Relaxed structures: Im-3m Li(110) on P63/mmc Mg(0001)

19 cells of Li(110) on 19 of Mg(0001), with [3-35] along [7-5-20]; the film is strained by +1.2% and −1.1% in the plane and +0.4% along its normal. The learned potential PET-MAD placed the film on the substrate, for up to three pairs of terminations. DFT then relaxed up to 6 Å on each side of the interface, with the rest of the substrate held and the rest of the film rigid, and the same atoms of each slab alone.

The interface (Li95Mg95), relaxed in r2SCAN+rVV10:
190
Lattice="-3.1418 10.8834 0 -14.1379 -2.7208 0 0 0 35.84" pbc="T T F"
Mg -12.567 -1.814 6.607
Mg -9.425 -1.814 6.607
Mg -14.138 0.907 6.607
Mg -10.996 0.907 6.607
Mg -7.854 0.907 6.607
Mg -4.713 0.907 6.607
Mg -1.571 0.907 6.607
Mg -15.709 3.628 6.607
Mg -12.567 3.628 6.607
Mg -9.425 3.628 6.607
Mg -6.283 3.628 6.607
Mg -3.142 3.628 6.607
Mg -14.138 6.349 6.607
Mg -10.996 6.349 6.607
Mg -7.854 6.349 6.607
Mg -4.713 6.349 6.607
Mg -9.425 9.07 6.607
Mg -6.283 9.07 6.607
Mg -3.142 9.07 6.607
Mg -14.137 -0.908 9.223
Mg -10.995 -0.908 9.223
Mg -7.853 -0.908 9.223
Mg -12.566 1.813 9.223
Mg -9.424 1.813 9.223
Mg -6.282 1.813 9.223
Mg -3.14 1.813 9.223
Mg -14.137 4.534 9.223
Mg -10.995 4.534 9.223
Mg -7.853 4.534 9.223
Mg -4.711 4.534 9.223
Mg -1.57 4.534 9.223
Mg -15.707 7.255 9.223
Mg -12.566 7.255 9.223
Mg -9.424 7.255 9.223
Mg -6.282 7.255 9.223
Mg -3.14 7.255 9.223
Mg -7.853 9.975 9.223
Mg -4.711 9.975 9.223
Mg -12.567 -1.814 11.82
Mg -9.425 -1.814 11.82
Mg -14.138 0.907 11.82
Mg -10.996 0.907 11.82
Mg -7.854 0.907 11.82
Mg -4.713 0.907 11.82
Mg -1.571 0.907 11.82
Mg -15.709 3.628 11.82
Mg -12.567 3.628 11.82
Mg -9.425 3.628 11.82
Mg -6.284 3.628 11.82
Mg -3.142 3.628 11.82
Mg -14.138 6.349 11.82
Mg -10.996 6.349 11.82
Mg -7.854 6.349 11.82
Mg -4.713 6.349 11.82
Mg -9.425 9.069 11.82
Mg -6.284 9.07 11.82
Mg -3.142 9.069 11.82
Mg -14.142 -0.902 14.409
Mg -10.992 -0.925 14.389
Mg -7.866 -0.896 14.403
Mg -12.561 1.802 14.395
Mg -9.424 1.827 14.411
Mg -6.272 1.819 14.395
Mg -3.126 1.811 14.397
Mg -14.131 4.522 14.394
Mg -10.997 4.531 14.404
Mg -7.879 4.541 14.414
Mg -4.72 4.53 14.402
Mg -1.584 4.549 14.394
Mg -12.557 7.25 14.39
Mg -6.269 7.244 14.399
Mg -15.715 7.256 14.391
Mg -9.421 7.274 14.407
Mg -3.138 7.265 14.404
Mg -7.867 9.973 14.408
Mg -4.725 9.986 14.409
Mg -14.146 6.344 16.935
Mg -12.575 -1.795 16.973
Mg -10.967 0.818 16.968
Mg -7.826 0.939 16.968
Mg -4.64 0.918 16.974
Mg -14.171 0.976 16.968
Mg -12.547 3.603 16.985
Mg -3.16 3.585 16.966
Mg -15.697 3.669 17.006
Mg -6.359 3.651 16.981
Mg -10.962 6.316 16.975
Mg -4.632 6.294 17.025
Mg -7.825 6.404 16.987
Mg -12.575 9.014 17.002
Mg -6.322 9.027 16.982
Mg -9.499 9.128 17.043
Mg -3.186 9.081 16.979
Mg -1.516 0.898 17.062
Mg -9.478 3.615 17.08
Li -11.072 -1.427 19.524
Li -8.388 -0.403 19.492
Li -2.765 1.903 19.536
Li -8.136 2.553 19.525
Li -14.02 3.218 19.527
Li -11.322 4.665 19.519
Li -2.585 4.894 19.496
Li -11.234 7.672 19.528
Li -2.817 7.737 19.54
Li -16.895 8.024 19.505
Li -13.886 0.035 19.604
Li -5.661 0.554 19.58
Li -11.123 1.798 19.597
Li -5.25 3.749 19.579
Li -8.562 5.402 19.555
Li -5.805 6.783 19.574
Li -8.262 8.461 19.552
Li -5.496 9.888 19.566
Li -14.073 6.332 19.728
Li -9.968 9.53 21.948
Li -12.444 -0.655 22.048
Li -3.979 -0.253 21.971
Li -9.665 0.503 21.975
Li -1.135 0.904 21.957
Li -6.875 1.665 22.036
Li -12.638 2.333 22.031
Li -4.066 2.733 22.049
Li -9.797 3.514 21.959
Li -1.286 3.907 21.974
Li -15.448 4.219 21.999
Li -6.956 4.65 21.972
Li -4.122 5.75 21.959
Li -9.859 6.535 21.983
Li -15.624 7.226 22.044
Li -12.793 8.342 21.992
Li -4.259 8.747 21.99
Li -12.63 5.324 22.06
Li -7.06 7.638 22.072
Li -11.047 -1.588 24.439
Li -8.236 -0.442 24.439
Li -13.941 0.274 24.439
Li -5.425 0.703 24.439
Li -11.13 1.419 24.439
Li -2.614 1.849 24.439
Li -8.319 2.565 24.439
Li -14.023 3.281 24.439
Li -5.507 3.711 24.439
Li -11.212 4.427 24.439
Li -2.696 4.856 24.439
Li -8.401 5.572 24.439
Li -14.106 6.288 24.439
Li -5.59 6.718 24.439
Li -11.295 7.434 24.439
Li -2.779 7.863 24.439
Li -17 8.15 24.439
Li -8.484 8.579 24.439
Li -5.673 9.725 24.439
Li -12.497 -0.659 26.863
Li -3.981 -0.23 26.863
Li -9.686 0.486 26.863
Li -1.17 0.916 26.863
Li -6.875 1.632 26.863
Li -12.58 2.348 26.863
Li -4.064 2.777 26.863
Li -9.768 3.493 26.863
Li -1.253 3.923 26.863
Li -15.473 4.209 26.863
Li -6.958 4.639 26.863
Li -12.662 5.355 26.863
Li -4.146 5.785 26.863
Li -9.851 6.501 26.863
Li -15.556 7.217 26.863
Li -7.04 7.646 26.863
Li -12.745 8.362 26.863
Li -4.229 8.792 26.863
Li -9.934 9.508 26.863
Li -11.053 -1.583 29.233
Li -8.242 -0.438 29.233
Li -13.946 0.278 29.233
Li -5.431 0.708 29.233
Li -11.135 1.424 29.233
Li -2.62 1.854 29.233
Li -8.324 2.57 29.233
Li -14.029 3.286 29.233
Li -5.513 3.715 29.233
Li -11.218 4.431 29.233
Li -2.702 4.861 29.233
Li -8.407 5.577 29.233
Li -14.112 6.293 29.233
Li -5.596 6.723 29.233
Li -11.301 7.439 29.233
Li -2.785 7.868 29.233
Li -17.006 8.155 29.233
Li -8.49 8.584 29.233
Li -5.679 9.73 29.233

The strained slab of Im-3m Li(110) alone (Li95), relaxed in r2SCAN+rVV10:
95
Lattice="-3.1418 10.8834 0 -14.1379 -2.7208 0 0 0 23.04" pbc="T T F"
Li -11.053 -1.582 6.729
Li -8.242 -0.437 6.729
Li -13.947 0.279 6.729
Li -5.431 0.709 6.729
Li -11.136 1.425 6.729
Li -2.62 1.855 6.729
Li -8.325 2.571 6.729
Li -14.029 3.286 6.729
Li -5.514 3.716 6.729
Li -11.218 4.432 6.729
Li -2.703 4.862 6.729
Li -8.407 5.578 6.729
Li -14.112 6.294 6.729
Li -5.596 6.723 6.729
Li -11.301 7.439 6.729
Li -2.785 7.869 6.729
Li -17.006 8.155 6.729
Li -8.49 8.585 6.729
Li -5.679 9.731 6.729
Li -12.495 -0.656 9.098
Li -3.98 -0.226 9.098
Li -9.684 0.489 9.098
Li -1.169 0.919 9.098
Li -6.873 1.635 9.098
Li -12.578 2.351 9.098
Li -4.062 2.781 9.098
Li -9.767 3.497 9.098
Li -1.251 3.926 9.098
Li -15.472 4.213 9.098
Li -6.956 4.642 9.098
Li -12.661 5.358 9.098
Li -4.145 5.788 9.098
Li -9.85 6.504 9.098
Li -15.555 7.22 9.098
Li -7.039 7.65 9.098
Li -12.743 8.366 9.098
Li -4.228 8.795 9.098
Li -9.932 9.511 9.098
Li -11.047 -1.588 11.517
Li -8.236 -0.442 11.517
Li -13.941 0.274 11.517
Li -5.425 0.703 11.517
Li -11.13 1.419 11.517
Li -2.614 1.849 11.517
Li -8.319 2.565 11.517
Li -14.023 3.281 11.517
Li -5.507 3.711 11.517
Li -11.212 4.427 11.517
Li -2.696 4.856 11.517
Li -8.401 5.572 11.517
Li -14.106 6.288 11.517
Li -5.59 6.718 11.517
Li -11.295 7.434 11.517
Li -2.779 7.863 11.517
Li -17 8.15 11.517
Li -8.484 8.579 11.517
Li -5.673 9.725 11.517
Li -12.497 -0.659 13.941
Li -3.981 -0.23 13.941
Li -9.686 0.486 13.941
Li -1.17 0.916 13.941
Li -6.875 1.632 13.941
Li -12.58 2.348 13.941
Li -4.064 2.777 13.941
Li -9.768 3.493 13.941
Li -1.253 3.923 13.941
Li -15.473 4.209 13.941
Li -6.958 4.639 13.941
Li -12.662 5.355 13.941
Li -4.146 5.785 13.941
Li -9.851 6.501 13.941
Li -15.556 7.217 13.941
Li -7.04 7.646 13.941
Li -12.745 8.362 13.941
Li -4.229 8.792 13.941
Li -9.934 9.508 13.941
Li -11.053 -1.583 16.311
Li -8.242 -0.438 16.311
Li -13.946 0.278 16.311
Li -5.431 0.708 16.311
Li -11.135 1.424 16.311
Li -2.62 1.854 16.311
Li -8.324 2.57 16.311
Li -14.029 3.286 16.311
Li -5.513 3.715 16.311
Li -11.218 4.431 16.311
Li -2.702 4.861 16.311
Li -8.407 5.577 16.311
Li -14.112 6.293 16.311
Li -5.596 6.723 16.311
Li -11.301 7.439 16.311
Li -2.785 7.868 16.311
Li -17.006 8.155 16.311
Li -8.49 8.584 16.311
Li -5.679 9.73 16.311
